Relaxed crystal structures

ScNbO2F4 (Amm2), relaxed in r2SCAN+rVV10:
{"group": "Amm2", "cell": {"a": 8.069, "b": 5.572, "c": 5.615}, "sites": [["Nb", "2a", 0, 0, 0.03], ["O", "4d", 0, 0.249, 0.2356], ["Sc", "2b", 0.5, 0, -0.0216], ["F", "4e", 0.5, 0.2501, 0.2287], ["F", "4c", 0.2497, 0, -0.0181]]}

ScAlBr6 (P312), relaxed in r2SCAN+rVV10:
{"group": "P312", "cell": {"a": 6.502, "c": 6.278}, "sites": [["Sc", "1c", "1/3", "2/3", 0], ["Al", "1e", "2/3", "1/3", 0], ["Br", "6l", 0.3586, 0.0158, 0.2342]]}
